Relaxed structures: amorphous SiO2/HfO2 with an oxide layer of 50% Ba and 50% Lu

Each slab has the added oxide between SiO2 below and HfO2 above. Learned potentials melted, quenched and relaxed it. DFT then relaxed only its middle, for up to 12 steps.

A slab (Ba4Hf24Lu4O106Si24), relaxed in r2SCAN:
162
Lattice="10.5 0 0 0 10.5 0 0 0 29" pbc="T T F"
O 0.985 2.749 5.004
O 1.237 5.369 5.131
O 4.037 5.784 5.202
O 2.121 0.061 5.378
O 10.129 0.573 5.379
O 2.299 7.861 5.356
O 9.185 4.072 5.587
Si 1.067 1.28 5.713
Si 0.334 4.105 5.701
O 6.572 4.59 5.69
Si 2.515 6.272 5.679
O 6.233 7.219 5.75
O 8.583 8.67 5.683
O 7.373 2.01 5.766
Si 5.492 5.781 6.016
Si 7.741 3.559 6.218
O 6.373 9.893 6.223
Si 1.964 9.177 6.253
Si 9.562 9.841 6.291
Si 7.108 8.425 6.382
Si 7.122 0.737 6.781
O 0.416 9.106 6.803
O 8.574 0.166 7.308
O 1.441 1.63 7.282
O 0.587 4.054 7.302
O 2.531 6.176 7.296
O 5.068 5.57 7.576
O 2.905 9.26 7.579
O 3.155 3.699 7.847
O 7.752 3.458 7.873
O 7.347 8.009 7.942
O 6.284 1.317 8.038
Si 1.657 3.068 8.018
Si 3.575 5.255 8.131
Si 6.966 2.536 8.937
Si 2.698 8.869 9.135
O 1.393 7.903 9.337
Si 7.823 7.609 9.433
O 1.547 3.147 9.643
O 2.997 5.408 9.651
O 4.037 8.152 9.696
O 9.224 8.425 9.654
O 6.032 3.525 9.813
O 8.195 6.046 9.812
O 2.244 10.278 9.832
O 8.001 1.834 9.949
Si 0.128 7.981 10.323
O 6.621 8.093 10.385
O 10.44 1.173 10.57
Si 2.428 4.166 10.595
O 9.521 3.848 10.674
O 5.225 5.946 10.828
Si 5.12 7.62 10.848
Si 9.248 2.244 10.901
Si 1.183 0.199 10.982
Si 5.262 4.337 10.994
Si 9.149 5.421 11.019
O 3.851 3.506 11.057
O 10.392 6.551 11.059
O 0.513 9.175 11.434
O 1.673 4.579 11.935
O 2.057 0.942 12.098
O 4.773 8.26 12.245
O 8.723 1.929 12.41
O 5.867 3.983 12.46
O 8.528 5.43 12.481
Ba 5.316 1.116 13.136
O 10.214 0.073 13.723
Si 8.949 1.091 13.782
Lu 0.293 8.332 13.774
O 7.679 0.033 13.928
Hf 1.702 0.755 14.048
Si 5.346 4.378 13.985
Hf 1.734 4.588 13.975
O 2.105 9.31 14.006
O 3.754 4.891 14.055
O 0.924 2.778 14.185
O 0.624 6.244 14.275
O 8.612 7.981 14.326
Lu 8.291 5.802 14.462
Ba 4.17 7.702 14.544
O 6.205 5.608 14.592
O 5.491 3.032 14.807
O 3.444 1.131 14.974
O 8.994 2.093 15.016
Si 7.816 9.244 14.991
O 6.318 8.862 15.396
O 0.394 8.372 15.987
O 0.989 0.886 16.056
Hf 10.419 2.918 16.14
O 1.495 4.428 16.057
O 9.341 4.678 16.064
O 8.518 9.781 16.362
Lu 0.345 6.269 16.623
O 4.011 9.31 16.723
Hf 3.146 0.665 16.891
Ba 4.391 3.942 17.03
Hf 10.498 9.949 17.058
Lu 6.09 9.328 17.497
O 5.021 1.163 17.699
O 9.532 1.819 17.791
O 2.368 2.343 17.79
O 1.998 6.909 17.94
O 9.127 7.052 17.933
O 5.109 7.368 18.024
O 1.914 9.909 18.02
Hf 3.292 8.459 18.438
O 6.042 4.689 18.821
O 0.627 4.508 18.984
O 9.95 9.764 19.024
O 7.423 9.92 19.159
Ba 8.539 4.478 19.395
O 4.616 9.661 19.373
Hf 8.934 0.962 19.518
Hf 8.865 8.096 19.496
Hf 1.914 2.914 19.572
O 3.152 4.559 19.613
Hf 5.342 0.947 19.708
Hf 1.731 5.993 19.722
Hf 5.368 6.225 19.671
O 7.179 1.945 20.112
O 3.671 1.936 20.205
O 0.075 2.065 20.231
O 7.135 7.114 20.16
O 0.061 7.205 20.242
O 3.48 7.201 20.167
O 1.843 0.64 21.848
O 5.352 0.644 21.845
O 8.854 0.643 21.841
O 1.841 5.892 21.849
O 5.351 5.897 21.845
O 8.848 5.896 21.852
O 1.846 3.164 22.047
O 5.349 3.168 22.038
O 8.847 3.171 22.039
O 1.856 8.417 22.044
O 5.356 8.42 22.036
O 8.858 8.418 22.044
Hf 0.095 2.05 22.331
Hf 3.599 2.053 22.333
Hf 7.1 2.053 22.326
Hf 0.105 7.301 22.338
Hf 3.605 7.304 22.331
Hf 7.105 7.303 22.332
Hf 1.847 4.636 23.433
Hf 5.35 4.638 23.427
Hf 8.847 4.636 23.433
Hf 1.856 9.886 23.433
Hf 5.358 9.886 23.428
Hf 8.858 9.889 23.428
O 0.1 0.675 23.802
O 3.602 0.677 23.801
O 7.109 0.677 23.796
O 0.099 5.925 23.809
O 3.597 5.928 23.799
O 7.096 5.929 23.805
O 0.093 3.484 23.859
O 3.601 3.488 23.858
O 7.097 3.487 23.855
O 0.11 8.733 23.865
O 3.611 8.736 23.859
O 7.105 8.736 23.857

A slab (Ba4Hf24Lu4O106Si24), relaxed in r2SCAN:
162
Lattice="10.5 0 0 0 10.5 0 0 0 29" pbc="T T F"
O 3.092 10.142 5.036
O 5.09 1.649 5.053
O 2.459 2.173 5.069
O 7.808 2.2 5.318
O 2.63 7.328 5.343
Si 3.602 1.123 5.538
O 10.441 2.784 5.633
O 6.095 4.151 5.58
O 2.141 4.635 5.726
O 9.418 0.23 5.796
Si 6.279 2.517 5.77
O 0.182 6.115 5.788
Si 3.26 8.761 5.886
Si 1.507 3.139 5.965
Si 9.194 1.832 6.095
Si 1.749 6.162 6.119
O 4.846 8.746 6.109
O 8.343 5.433 6.226
O 9.32 8.074 6.353
O 6.265 6.781 6.525
Si 6.777 5.261 6.57
O 7.219 9.412 6.648
Si 9.443 6.507 6.724
Si 8.832 9.543 6.749
Si 6.088 8.315 7.016
O 3.617 1.126 7.169
O 6.202 2.205 7.369
O 2.619 8.9 7.364
O 1.699 2.822 7.56
O 8.988 1.961 7.719
O 1.749 6.509 7.726
O 6.53 4.688 8.07
Si 3.077 2.262 8.196
O 9.324 9.931 8.248
O 4.138 3.494 8.296
Si 5.746 3.326 8.447
O 9.465 6.393 8.356
Si 2.61 7.685 8.438
O 5.972 8.357 8.648
O 3.969 6.852 8.752
Si 9.289 0.928 9.129
O 0.25 1.637 9.632
O 2.872 1.679 9.667
Si 5.192 7.398 9.691
O 5.879 2.584 9.849
O 1.839 8.181 9.775
Si 9.449 6.353 9.941
O 8.429 2.285 10.26
O 8.35 5.18 10.372
O 8.735 7.733 10.417
O 5.929 6.173 10.45
O 9.07 10.45 10.546
Si 1.577 1.411 10.571
O 0.246 5.681 10.579
O 4.672 8.428 10.811
Lu 10.139 3.665 10.947
Si 6.984 2.478 10.989
O 1.697 10.432 11.108
Si 1.528 8.857 11.198
Si 9.069 9.041 11.325
Si 7.075 5.437 11.359
O 1.424 2.478 11.779
O 6.753 3.89 11.79
O 0.089 8.609 11.861
O 6.591 1.363 12.089
O 2.585 8.388 12.344
Si 4.159 8.867 12.272
O 4.337 10.469 12.351
O 7.368 6.15 12.738
O 8.194 9.145 12.662
O 9.427 3.713 12.896
Si 5.233 1.14 12.999
O 4.37 2.521 13.043
O 1.421 4.605 13.512
O 4.871 8.14 13.471
Hf 2.512 2.78 13.835
Lu 6.863 7.884 13.8
Si 10.466 4.118 14.039
O 5.819 0.801 14.471
O 2.462 0.951 14.495
Ba 9.132 0.39 14.564
Ba 6.319 3.911 14.605
Ba 1.417 7.193 14.625
O 0.424 2.744 14.894
O 9.904 5.087 15.229
O 6.107 6.44 15.328
O 3.342 3.472 15.523
O 7.329 9.142 15.481
O 0.768 9.537 15.616
O 8.267 2.703 15.957
O 3.949 9.059 16.025
Hf 5.704 10.252 16.216
Hf 2.383 10.455 16.151
O 3.016 6.276 16.403
Hf 4.774 7.144 16.575
Hf 10.012 3.409 16.699
Ba 8.34 6.611 16.795
O 4.252 1.031 16.895
Hf 3.508 2.858 17.355
O 7.075 0.561 17.492
O 1.793 1.299 17.649
O 5.47 3.376 17.592
O 1.018 4.4 17.714
O 5.965 8.6 17.727
O 0.734 7.458 17.782
O 8.749 4.486 17.998
O 5.531 6.06 18.032
Lu 7.44 2.584 18.05
Hf 2.159 6.073 18.247
O 9.713 2.211 18.376
Hf 7.711 9.56 18.673
O 3.427 4.334 18.875
O 8.62 7.774 18.942
O 3.52 7.435 18.961
O 9.548 10.134 19.095
Hf 0.599 0.996 19.349
Hf 5.359 4.513 19.475
Hf 0.033 8.155 19.518
Lu 10.294 4.275 19.6
Hf 5.329 7.762 19.598
O 6.62 3.035 19.975
O 0.931 6.199 19.997
O 1.331 9.676 20.004
O 1.164 2.725 20.114
O 6.441 9.507 20.102
O 6.35 6.174 20.202
O 5.189 0.967 21.732
O 10.44 0.972 21.721
O 5.185 4.462 21.734
O 10.435 4.468 21.721
O 5.186 7.958 21.734
O 10.437 7.97 21.722
O 2.469 0.967 21.916
O 7.718 0.965 21.926
O 2.465 4.471 21.919
O 7.712 4.462 21.934
O 2.467 7.969 21.918
O 7.715 7.964 21.929
Hf 1.351 2.718 22.2
Hf 6.601 2.712 22.221
Hf 1.35 6.219 22.202
Hf 6.601 6.213 22.22
Hf 1.352 9.719 22.202
Hf 6.604 9.714 22.216
Hf 3.935 0.965 23.313
Hf 9.193 0.966 23.311
Hf 3.934 4.466 23.315
Hf 9.192 4.463 23.313
Hf 3.934 7.965 23.315
Hf 9.191 7.965 23.312
O 2.788 2.718 23.729
O 5.23 2.712 23.693
O 8.045 2.712 23.746
O 10.488 2.718 23.678
O 2.788 6.219 23.734
O 5.231 6.211 23.693
O 8.046 6.216 23.742
O 10.487 6.216 23.679
O 2.787 9.717 23.737
O 5.23 9.715 23.683
O 8.044 9.717 23.742
O 10.486 9.721 23.677

A slab (Ba4Hf24Lu4O106Si24), relaxed in r2SCAN:
162
Lattice="10.5 0 0 0 10.5 0 0 0 29" pbc="T T F"
O 4.387 8.602 5.028
O 2.157 7.042 5.168
O 7.006 9.18 5.193
O 1.742 9.541 5.246
O 4.971 0.527 5.438
O 9.665 8.575 5.456
Si 2.89 8.423 5.604
Si 5.517 9.542 5.745
O 10.315 5.756 5.848
O 5.868 2.868 5.883
O 2.182 4.626 5.908
O 10.125 0.453 5.976
O 7.888 6.806 5.952
Si 8.16 8.385 6.027
O 8.047 4.34 6.052
Si 1.388 6 6.145
Si 0.329 9.527 6.066
O 3.144 2.26 6.191
Si 4.702 1.822 6.349
O 0.4 2.81 6.366
Si 8.85 5.644 6.516
Si 1.938 3.24 6.671
Si 7.188 3.207 6.774
Si 9.874 1.693 6.947
O 8.286 2.009 6.93
O 3.113 8.473 7.22
O 5.635 9.435 7.358
O 8.072 8.752 7.621
O 0.643 9.047 7.603
O 1.496 6.551 7.677
O 4.987 1.571 7.942
O 8.966 5.626 8.14
Si 1.843 8.073 8.145
O 6.578 3.609 8.244
O 1.97 3.516 8.255
O 10.328 1.296 8.432
Si 6.776 9.222 8.485
Si 5.445 2.744 8.986
O 4.292 3.764 9.338
O 7.18 10.479 9.367
O 5.714 8.355 9.481
O 2.575 8.236 9.558
Si 2.717 3.814 9.705
Si 8.803 5.751 9.697
O 9.689 9.473 9.843
Si 10.083 0.573 9.902
O 8.399 7.223 10.143
Si 4.146 8.571 10.117
O 6.118 2.153 10.311
O 2.497 5.323 10.326
O 8.838 1.501 10.481
Si 7.27 1.054 10.56
O 9.043 4.58 10.632
O 4.029 10.052 10.677
O 2.329 2.732 10.814
Si 9.355 8.313 10.95
O 0.677 0.565 11.114
O 4.202 7.364 11.23
O 0.157 7.465 11.43
Si 3.326 6.006 11.603
Lu 2.982 0.949 11.934
O 6.99 0.554 12.052
O 4.361 4.992 12.226
O 8.685 8.953 12.24
Ba 0.009 3.392 12.28
O 2.223 6.516 12.687
Si 0.69 7.005 12.969
Lu 10.335 10.22 13.036
Ba 5.971 8.634 13.109
O 6.998 2.943 13.264
Si 7.501 1.428 13.408
O 4.219 10.476 13.392
O 9.12 1.36 13.468
O 10.38 5.772 13.593
O 1.449 0.971 13.665
O 3.409 2.527 13.767
Lu 5.182 3.943 13.843
O 0.706 8.376 13.873
O 6.846 0.481 14.54
Si 2.232 1.939 14.739
Hf 4.875 0.646 15.132
O 5.445 5.566 15.169
O 5.429 2.609 15.523
O 1.348 2.97 15.568
O 4.981 9.164 15.639
O 2.883 0.948 15.925
Ba 9.865 4.64 15.962
Ba 2.062 8.808 16.214
O 8.549 2.364 16.709
Hf 5.657 5.978 17.034
Hf 6.595 2.409 17.092
O 6.99 7.437 17.093
O 5.681 0.6 17.18
O 4.176 7.372 17.425
Hf 5.627 9.109 17.523
O 6.837 4.391 17.617
Lu 2.134 2.107 17.8
O 3.909 3.258 17.937
O 0.428 0.796 18.044
O 0.019 8.698 17.962
O 0.438 3.495 18.099
O 10.064 6.028 18.275
Hf 9.461 2.1 18.503
Hf 8.761 7.668 18.516
O 7.429 9.507 18.488
O 3.851 9.469 18.625
O 7.362 2.08 18.997
O 5.04 5.741 19.134
Hf 3.737 7.424 19.449
O 2.362 5.811 19.451
O 7.766 6.304 19.549
Hf 3.804 4.206 19.628
Hf 0.528 4.857 19.603
Hf 0.426 9.845 19.573
Hf 7.223 4.484 19.682
O 2.399 0.652 19.757
Hf 7.242 0.286 19.962
O 9.276 0.681 19.974
O 9.142 3.666 20.006
Si 3.795 10.39 20.047
O 5.243 0.597 20.091
O 1.988 3.353 20.136
O 5.358 8.302 20.21
O 2.067 8.508 20.19
O 9.285 8.549 20.206
O 5.561 3.433 20.265
O 0.295 4.565 21.798
O 3.795 4.566 21.8
O 7.297 4.562 21.799
O 0.303 9.816 21.794
O 3.802 9.811 21.795
O 7.297 9.815 21.797
O 0.296 2.04 21.992
O 3.798 2.038 21.985
O 7.294 2.037 21.99
O 0.292 7.289 21.993
O 3.796 7.286 21.996
O 7.3 7.285 21.987
Hf 2.047 3.155 22.278
Hf 5.545 3.157 22.28
Hf 9.044 3.155 22.28
Hf 2.045 8.402 22.278
Hf 5.549 8.403 22.279
Hf 9.046 8.405 22.278
Hf 0.298 0.567 23.378
Hf 3.799 0.567 23.377
Hf 7.295 0.569 23.381
Hf 0.291 5.817 23.384
Hf 3.793 5.817 23.385
Hf 7.296 5.819 23.382
O 2.05 9.771 23.749
O 9.05 9.778 23.746
O 2.05 1.713 23.802
O 5.544 1.718 23.808
O 9.044 1.718 23.807
O 2.044 4.521 23.754
O 5.543 4.525 23.755
O 9.044 4.525 23.754
O 2.04 6.963 23.808
O 5.549 6.966 23.806
O 9.042 6.969 23.813
O 5.55 9.774 23.752

A slab (Ba4Hf24Lu4O106Si24), relaxed in r2SCAN:
162
Lattice="10.5 0 0 0 10.5 0 0 0 29" pbc="T T F"
O 1.002 2.716 5.087
O 2.278 7.878 5.109
O 2.104 0.169 5.15
O 9.487 4.816 5.205
O 1.642 5.239 5.216
O 3.65 2.209 5.353
O 10.461 9.365 5.412
Si 0.465 4.179 5.63
Si 2.14 1.703 5.702
Si 1.547 9.244 5.691
O 4.192 6.049 5.795
Si 2.596 6.413 5.814
O 9.032 7.354 5.795
O 7.857 9.764 5.758
O 6.905 5.936 5.853
O 5.622 3.816 5.952
O 6.033 1.217 6.124
Si 8.516 5.862 6.066
Si 9.152 8.893 6.224
Si 4.952 2.414 6.3
Si 5.515 5.344 6.467
Si 6.982 0.121 6.826
O 0.287 3.91 7.22
O 2.01 1.713 7.338
O 1.738 9.137 7.295
O 2.138 6.531 7.369
O 8.753 5.523 7.63
O 6.092 9.52 7.656
O 8.085 0.843 7.81
O 4.447 2.524 7.851
O 9.304 9.105 7.859
O 5.449 5.414 8.103
O 3.814 0.083 8.218
Si 2.284 7.912 8.191
Si 9.769 4.477 8.32
Si 3.244 1.565 8.38
O 3.886 8.082 8.44
Si 4.805 9.402 8.627
O 9.034 3.136 8.919
Si 8.999 10.376 8.856
O 6.554 3.526 9.444
Si 6.178 5.09 9.524
O 10.254 0.491 9.562
O 10.124 5.337 9.691
O 1.791 7.997 9.741
O 2.785 1.841 9.899
O 7.497 5.988 9.857
O 5.365 9.836 10.032
Si 7.917 2.959 10.084
O 8.088 9.744 10.152
Si 8.838 5.567 10.712
O 3.017 5.872 10.658
O 7.469 1.627 10.872
O 5.377 5.233 10.944
Si 2.669 7.412 11.016
O 8.481 4.008 11.258
Si 7.676 0.104 11.484
Si 2.938 1.919 11.508
O 3.928 8.443 11.548
Si 4.819 9.839 11.514
Ba 0.346 9.661 11.649
Si 3.947 4.976 11.679
O 3.626 3.381 11.808
O 9.057 6.528 11.949
O 3.999 0.673 11.96
O 1.656 7.454 12.219
O 6.286 9.927 12.26
O 1.671 1.641 12.427
O 8.783 0.228 12.61
O 3.884 5.689 13.122
Ba 9.8 2.596 13.259
Ba 6.198 7.115 13.663
Lu 9.507 6.171 13.999
Lu 2.114 6.66 14.048
O 0.681 5.061 14.13
O 0.149 8.072 14.197
O 7.698 5.176 14.46
O 3.178 8.412 14.805
O 8.133 8.776 14.905
Ba 3.732 1.329 15.035
O 8.211 2.076 15.247
Si 9.667 8.547 15.406
Lu 7.318 3.829 15.953
Lu 7.859 0.189 16.12
O 5.309 2.969 16.075
O 4.95 6.961 16.113
Si 4.149 8.389 16.062
O 5.109 9.748 16.069
O 10.12 9.963 16.091
O 9.689 7.064 16.22
O 8.937 4.481 17.628
O 3.454 8.507 17.562
O 8.42 9.084 17.716
O 6.427 1.056 17.809
O 3.788 1.269 17.775
O 6.345 4.779 17.816
O 1.013 1.32 17.941
O 9.005 1.318 17.852
O 0.986 4.689 17.907
O 3.792 4.72 17.869
Hf 10.277 6.354 18.015
Hf 4.939 3.017 18.07
Hf 5.038 6.394 18.147
O 0.718 8.222 18.07
O 5.97 8.245 18.235
Hf 5 10.069 18.241
Hf 10.207 10.079 18.234
Hf 10.24 2.97 18.324
O 8.737 6.585 19.257
Hf 2.42 1.26 19.42
Hf 2.409 4.77 19.414
Hf 7.643 4.752 19.399
Hf 2.28 8.279 19.401
Hf 7.606 8.383 19.401
Hf 7.676 1.246 19.466
O 3.511 6.616 19.487
O 3.505 2.991 19.635
O 3.535 9.985 19.646
O 6.275 3 19.744
O 8.828 3.033 19.758
O 1.008 6.448 19.849
O 1.013 3.033 19.905
O 6.273 6.351 19.874
O 1.049 10.04 19.87
O 6.283 10.105 19.903
O 8.876 10.088 19.863
O 2.168 1.27 21.547
O 7.415 1.266 21.535
O 7.418 4.773 21.537
O 2.169 8.263 21.547
O 7.417 8.264 21.541
O 2.172 4.767 21.553
O 4.889 1.258 21.735
O 10.144 1.268 21.736
O 4.894 4.761 21.744
O 10.145 4.765 21.741
O 4.892 8.259 21.741
O 10.143 8.266 21.735
Hf 0.762 3.016 22.035
Hf 6.005 3.01 22.019
Hf 0.763 6.516 22.032
Hf 6.011 6.511 22.029
Hf 0.76 10.015 22.026
Hf 6.006 10.011 22.024
Hf 3.424 1.258 23.132
Hf 8.672 1.265 23.12
Hf 3.428 4.758 23.137
Hf 8.672 4.765 23.124
Hf 3.424 8.257 23.132
Hf 8.675 8.265 23.123
O 2.133 3.01 23.51
O 7.38 3.017 23.486
O 2.132 6.517 23.509
O 7.382 6.516 23.503
O 2.133 10.015 23.498
O 7.38 10.021 23.493
O 9.822 10.015 23.549
O 4.576 3.005 23.554
O 9.82 3.014 23.556
O 4.576 6.507 23.559
O 9.822 6.517 23.55
O 4.575 10.007 23.557

A slab (Ba4Hf24Lu4O106Si24), relaxed in r2SCAN:
162
Lattice="10.5 0 0 0 10.5 0 0 0 30" pbc="T T F"
O 3.56 4.599 5.491
O 1.228 3.155 5.694
O 6.222 5.467 5.745
O 5.62 2.829 5.817
O 1.014 5.761 5.844
O 0.452 0.403 6.088
Si 5.069 4.354 6.137
Si 2.032 4.522 6.143
O 6.392 0.08 6.202
O 8.871 6.285 6.159
O 6.923 8.059 6.266
O 0.21 8.219 6.349
Si 7.275 6.494 6.5
Si 10.4 6.647 6.645
Si 0.953 1.858 6.655
Si 6.131 1.59 6.769
Si 10.399 9.663 7.021
Si 7.186 9.444 7.081
O 8.786 9.761 7.191
O 2.431 1.623 7.264
O 7.603 1.926 7.328
O 10.278 2.245 7.709
O 4.848 4.446 7.744
O 2.263 4.556 7.755
O 5.017 1.381 7.923
O 8.531 4.134 8.084
O 7.056 6.276 8.091
Si 8.781 2.547 8.216
O 0.083 6.417 8.255
Si 3.51 1.493 8.456
O 0.661 9.747 8.467
O 6.623 9.384 8.616
Si 3.548 4.322 8.713
Si 7.683 5.137 9.022
O 3.064 0.186 9.266
O 3.448 2.837 9.361
O 1.975 7.899 9.451
Si 1.918 9.529 9.489
O 8.703 1.937 9.676
Si 0.658 6.91 9.697
O 3.794 5.413 9.88
Si 6.417 9.292 10.266
O 9.963 7.877 10.361
O 7.693 5.105 10.542
O 0.831 5.638 10.575
O 7.293 7.95 10.7
O 7.242 0.041 10.807
O 4.884 9.353 10.96
Si 8.098 1.366 11.08
O 2.023 9.823 11.12
Si 8.741 7.73 11.414
Si 4.122 5.346 11.507
O 7.207 2.48 11.735
O 4.637 3.809 11.726
O 4.042 1.195 11.818
O 2.092 2.997 11.909
Si 3.658 10.133 11.853
O 9.432 0.958 11.999
O 5.349 6.323 11.985
Si 3.589 2.699 12.35
O 9.949 3.45 12.411
Lu 1.121 4.772 12.429
O 2.941 5.767 12.473
O 9.086 6.477 12.482
O 8.856 8.957 12.499
Lu 7.924 4.182 12.59
Lu 0.679 9.935 12.841
Si 9.821 2.054 13.234
O 3.082 9.74 13.312
Si 5.711 6.454 13.576
O 6.6 7.845 13.621
O 0.639 8.003 13.621
O 0.529 1.242 13.942
Si 9.964 6.94 13.934
Si 7.9 8.819 13.869
O 3.721 2.881 13.956
O 6.51 5.048 13.95
O 8.587 2.472 14.171
O 7.564 10.231 14.4
O 0.14 5.598 14.463
O 4.655 6.471 14.786
O 8.821 7.757 14.795
Hf 5.035 3.91 15.263
O 5.719 2.122 15.537
Ba 3.207 0.91 15.661
Ba 2.492 7.645 15.674
Lu 7.657 1.477 15.831
O 3.554 3.838 16.647
Ba 6.513 7.849 16.57
O 1.044 9.621 16.702
O 6.051 4.573 16.845
O 8.511 3.217 16.997
O 4.28 9.257 16.987
O 7.685 10.157 16.99
Ba 0.624 4.321 17.329
Hf 7.736 4.518 18.188
O 9.163 6.036 18.189
Hf 4.477 4.636 18.326
O 2.786 5.853 18.331
O 5.795 6.286 18.467
Hf 0.62 9.883 18.526
O 5.875 0.886 18.609
O 9.606 0.864 18.576
O 2.53 0.38 18.657
Hf 4.419 9.886 18.819
Hf 7.807 10.266 18.873
O 6.321 8.891 19.243
O 1.09 8.075 19.265
O 9.191 8.844 19.289
O 6.204 3.816 19.35
O 0.961 2.936 19.483
O 3.893 3.022 19.529
O 8.799 3.735 19.71
Hf 9.559 6.968 19.921
O 3.933 8.299 19.948
Hf 2.463 6.839 20.045
Hf 2.421 1.783 20.148
Hf 5.776 2.096 20.166
Hf 9.691 2.116 20.155
Hf 5.805 7.178 20.183
O 7.699 1.069 20.554
O 4.258 5.813 20.629
O 0.693 5.918 20.634
O 7.706 6.366 20.574
O 0.744 0.603 20.667
O 4.25 0.695 20.665
O 2.468 1.917 22.281
O 5.97 1.92 22.278
O 9.462 1.923 22.282
O 2.484 7.166 22.274
O 5.977 7.169 22.274
O 9.47 7.171 22.281
O 2.476 4.639 22.474
O 5.976 4.641 22.477
O 9.476 4.645 22.484
O 2.473 9.891 22.47
O 5.977 9.894 22.469
O 9.475 9.893 22.473
Hf 0.723 0.507 22.764
Hf 4.224 0.508 22.759
Hf 7.724 0.512 22.761
Hf 0.728 5.754 22.764
Hf 4.228 5.757 22.761
Hf 7.724 5.76 22.766
Hf 2.474 3.171 23.866
Hf 5.973 3.171 23.866
Hf 9.472 3.172 23.871
Hf 2.478 8.419 23.859
Hf 5.977 8.422 23.859
Hf 9.475 8.423 23.864
O 0.718 1.875 24.237
O 4.223 1.877 24.233
O 7.717 1.878 24.239
O 0.733 7.125 24.231
O 4.232 7.128 24.232
O 7.722 7.13 24.238
O 0.728 4.317 24.296
O 4.222 4.32 24.292
O 7.723 4.322 24.296
O 0.726 9.566 24.29
O 4.225 9.57 24.284
O 7.727 9.572 24.287

A slab (Ba4Hf24Lu4O106Si24), relaxed in r2SCAN:
162
Lattice="10.5 0 0 0 10.5 0 0 0 29" pbc="T T F"
O 8.038 7.598 5.072
O 9.515 9.741 5.095
O 1.297 8.131 5.158
O 1.598 0.231 5.322
O 1.614 5.299 5.275
O 8.597 4.931 5.458
O 2.584 2.646 5.572
O 6.602 9.758 5.551
Si 8.099 9.102 5.702
Si 0.568 9.525 5.655
O 4.185 0.449 6.033
Si 8.619 6.443 6.036
Si 1.216 6.733 5.999
O 0.085 3.268 6.07
Si 1.607 3.85 6.08
Si 2.69 1.112 6.155
O 10.165 6.702 6.438
Si 9.147 3.828 6.534
O 7.977 2.748 6.699
Si 5.559 10.349 6.691
O 2.138 6.81 7.334
O 8.351 9.051 7.314
O 0.426 9.484 7.282
O 6.371 1.012 7.438
O 7.773 6.522 7.409
O 2.039 4.202 7.598
O 2.243 1.185 7.724
O 9.152 0.88 7.899
Si 7.746 1.691 7.895
O 5.19 9.317 7.923
O 9.245 4.48 8.042
Si 9.56 9.828 8.069
Si 2.451 5.575 8.346
Si 8.066 5.465 8.589
O 4.051 5.562 8.592
O 6.657 4.666 8.669
Si 2.261 0.824 9.327
O 7.568 2.041 9.48
Si 4.742 9.48 9.451
O 9.557 9.368 9.62
O 3.791 0.305 9.709
O 2.253 6.067 9.899
Si 4.077 6.457 9.937
O 4.014 8.069 9.868
O 1.466 10.004 9.857
O 8.399 5.964 10.071
O 1.812 2.119 10.305
O 6.041 9.667 10.372
Si 0.269 9.167 10.687
Lu 6.747 4.865 10.839
O 0.421 7.513 10.845
O 9.782 2.323 10.911
Si 8.173 2.019 10.986
O 4.812 5.772 11.11
Si 1.261 6.2 11.221
Si 0.711 2.959 11.324
O 0.724 4.652 11.254
O 7.897 0.526 11.682
Si 6.656 9.963 11.821
O 7.469 3.124 11.892
O 0.262 9.802 12.138
O 2.375 6.623 12.307
O 7.201 8.616 12.547
O 5.463 0.108 12.743
Ba 2.598 0.395 12.728
O 7.019 5.894 12.712
O 1.063 2.619 12.856
O 4.907 7.525 13.221
Si 6.555 7.28 13.315
Si 3.372 7.152 13.514
Ba 9.336 10.437 14.206
O 2.596 8.32 14.292
Si 5.549 0.381 14.393
O 3.274 5.848 14.509
Ba 7.49 4.021 14.618
O 6.275 1.763 14.716
O 7.096 7.184 14.848
O 4.023 0.31 14.956
Lu 0.995 3.074 15.046
O 3.113 3.285 15.082
O 6.407 9.678 15.053
O 1.054 0.974 15.422
Si 3.724 4.661 15.565
O 9.41 2.375 15.686
O 5.275 4.651 15.96
O 0.231 5.097 15.986
Lu 1.745 6.81 15.971
O 0.579 8.555 16.017
Lu 2.344 9.922 16.112
Hf 7.122 8.41 16.402
O 8.734 9.471 16.588
O 3.099 5.254 16.96
Ba 5.122 1.788 17.114
O 3.166 8.082 17.129
Hf 10.127 1.683 17.374
O 1.287 2.925 17.528
O 8.73 6.855 17.523
O 6.674 3.806 17.831
O 6.106 7.103 17.781
Hf 10.103 8.624 17.813
O 6.147 9.83 17.803
Hf 10.017 5.281 17.89
O 0.707 10.389 17.903
O 0.818 6.879 18.002
O 3.438 0.035 18.093
Hf 5.025 5.101 18.078
O 9.413 3.383 18.36
Hf 4.582 8.573 18.469
O 8.669 0.975 18.595
O 3.965 3.527 18.846
O 3.988 6.511 19.136
Hf 2.085 3.378 19.295
O 8.576 8.704 19.317
Hf 7.515 6.939 19.427
Hf 7.315 10.375 19.444
Hf 7.657 3.499 19.455
Hf 2.163 7.026 19.547
Hf 2.019 10.324 19.479
O 8.755 5.364 19.627
O 1.148 5.113 19.767
O 6.423 1.706 19.918
O 6.225 5.186 19.902
O 0.8 8.663 19.86
O 1.242 1.662 19.96
O 6.101 8.581 20.02
O 3.285 8.76 19.961
O 2.135 3.419 21.596
O 7.387 3.419 21.6
O 2.138 6.919 21.593
O 7.389 6.918 21.599
O 2.137 10.42 21.594
O 7.388 10.419 21.599
O 4.857 3.417 21.79
O 10.107 3.42 21.791
O 4.861 6.918 21.79
O 10.108 6.92 21.79
O 4.859 10.419 21.791
O 10.109 10.419 21.787
Hf 0.723 1.671 22.078
Hf 5.975 1.669 22.083
Hf 0.723 5.171 22.077
Hf 5.974 5.167 22.081
Hf 0.725 8.669 22.076
Hf 5.975 8.669 22.08
Hf 3.386 3.417 23.181
Hf 8.637 3.418 23.185
Hf 3.388 6.918 23.178
Hf 8.638 6.919 23.183
Hf 3.387 10.418 23.18
Hf 8.64 10.418 23.182
O 2.092 1.671 23.553
O 4.534 1.668 23.608
O 7.344 1.671 23.558
O 9.785 1.667 23.604
O 2.091 5.174 23.552
O 4.532 5.167 23.603
O 7.342 5.17 23.557
O 9.785 5.17 23.605
O 2.093 8.672 23.55
O 4.534 8.667 23.603
O 7.343 8.672 23.556
O 9.786 8.669 23.603
